Relaxed surfaces of Ba3Sc2O6 (I4/mmm)

Miller indices refer to the conventional cell with roughly a = 4.1 Å, c = 21.5 Å. A slab's termination, or an adsorbate's site, needn't be the most stable one. Unless it was free, the lattice is the bulk crystal's, which may come from another functional.

A (001) slab with CO added as an adsorbate (12 Ba, 1 C, 25 O and 8 Sc atoms), relaxed in r2SCAN with the first 24 atoms held:
46
Lattice="8.2988 0 0 0 8.2988 0 0 0 24.1179" pbc="T T F"
O 0 0 6.686
O 4.149 0 6.686
O 0 4.149 6.686
O 4.149 4.149 6.686
Ba 2.075 2.075 6.934
Ba 6.224 2.075 6.934
Ba 2.075 6.224 6.934
Ba 6.224 6.224 6.934
Sc 0 0 8.607
Sc 4.149 0 8.607
Sc 0 4.149 8.607
Sc 4.149 4.149 8.607
O 2.075 0 8.971
O 6.224 0 8.971
O 0 2.075 8.971
O 4.149 2.075 8.971
O 2.075 4.149 8.971
O 6.224 4.149 8.971
O 0 6.224 8.971
O 4.149 6.224 8.971
Ba 2.075 2.075 10.809
Ba 6.224 2.075 10.809
Ba 2.075 6.224 10.809
Ba 6.224 6.224 10.809
O 8.296 6.247 12.525
O 2.05 0.003 12.555
O 4.158 2.079 12.574
O 6.222 4.141 12.581
O 2.072 4.154 12.652
O 4.145 6.23 12.668
O 0.001 2.04 12.808
O 6.259 8.295 12.791
Sc 4.126 0.017 13.013
Sc 4.152 4.148 12.959
Sc 8.287 4.174 13.005
Sc 0.028 8.263 12.972
Ba 2.186 6.112 14.732
Ba 2.077 2.098 14.793
Ba 6.1 2.204 14.767
Ba 6.221 6.234 14.785
O 3.974 0.08 14.907
O 4.163 4.119 14.899
O 8.246 4.35 14.896
O 0.262 7.97 14.99
C 7.798 0.175 16.042
O 8.274 1.217 16.531

A (001) slab with CO added as an adsorbate (12 Ba, 1 C, 25 O and 8 Sc atoms), relaxed in r2SCAN with the first 24 atoms held:
46
Lattice="8.2988 0 0 0 8.2988 0 0 0 24.1179" pbc="T T F"
O 0 0 6.686
O 4.149 0 6.686
O 0 4.149 6.686
O 4.149 4.149 6.686
Ba 2.075 2.075 6.934
Ba 6.224 2.075 6.934
Ba 2.075 6.224 6.934
Ba 6.224 6.224 6.934
Sc 0 0 8.607
Sc 4.149 0 8.607
Sc 0 4.149 8.607
Sc 4.149 4.149 8.607
O 2.075 0 8.971
O 6.224 0 8.971
O 0 2.075 8.971
O 4.149 2.075 8.971
O 2.075 4.149 8.971
O 6.224 4.149 8.971
O 0 6.224 8.971
O 4.149 6.224 8.971
Ba 2.075 2.075 10.809
Ba 6.224 2.075 10.809
Ba 2.075 6.224 10.809
Ba 6.224 6.224 10.809
O 2.074 0.001 12.642
O 4.147 2.075 12.642
O 2.078 4.15 12.646
O 6.227 4.155 12.635
O 4.153 6.225 12.637
O 0.004 2.071 12.653
O 0.002 6.228 12.653
O 6.231 8.297 12.662
Sc 0.004 0.001 13.014
Sc 4.152 0.001 13.007
Sc 0.002 4.149 13.009
Sc 4.154 4.149 12.997
Ba 2.094 2.088 14.681
Ba 6.224 2.086 14.715
Ba 2.09 6.221 14.692
Ba 6.211 6.206 14.678
O 8.297 4.147 14.927
O 4.161 4.158 14.919
O 0.034 8.285 14.949
O 4.134 8.286 14.925
C 7.721 0.713 17.158
O 0.11 0.124 17.844

A (001) slab (12 Ba, 24 O and 8 Sc atoms), relaxed in r2SCAN with the first 24 atoms held:
44
Lattice="8.2988 0 0 0 8.2988 0 0 0 24.1179" pbc="T T F"
O 0 0 6.686
O 4.149 0 6.686
O 0 4.149 6.686
O 4.149 4.149 6.686
Ba 2.075 2.075 6.934
Ba 6.224 2.075 6.934
Ba 2.075 6.224 6.934
Ba 6.224 6.224 6.934
Sc 0 0 8.607
Sc 4.149 0 8.607
Sc 0 4.149 8.607
Sc 4.149 4.149 8.607
O 2.075 0 8.971
O 6.224 0 8.971
O 0 2.075 8.971
O 4.149 2.075 8.971
O 2.075 4.149 8.971
O 6.224 4.149 8.971
O 0 6.224 8.971
O 4.149 6.224 8.971
Ba 2.075 2.075 10.809
Ba 6.224 2.075 10.809
Ba 2.075 6.224 10.809
Ba 6.224 6.224 10.809
O 0 2.073 12.645
O 2.076 4.146 12.647
O 0.003 6.223 12.648
O 4.149 6.222 12.645
O 2.075 8.297 12.649
O 6.225 8.294 12.647
O 4.152 2.073 12.65
O 6.225 4.148 12.651
Sc 0 0 13.01
Sc 4.149 0 13.01
Sc -0.001 4.15 13.01
Sc 4.149 4.149 13.011
Ba 2.071 2.078 14.681
Ba 6.224 2.075 14.681
Ba 2.075 6.224 14.681
Ba 6.221 6.227 14.681
O 8.295 0.004 14.93
O 0.004 4.145 14.931
O 4.147 4.152 14.931
O 4.153 8.294 14.931
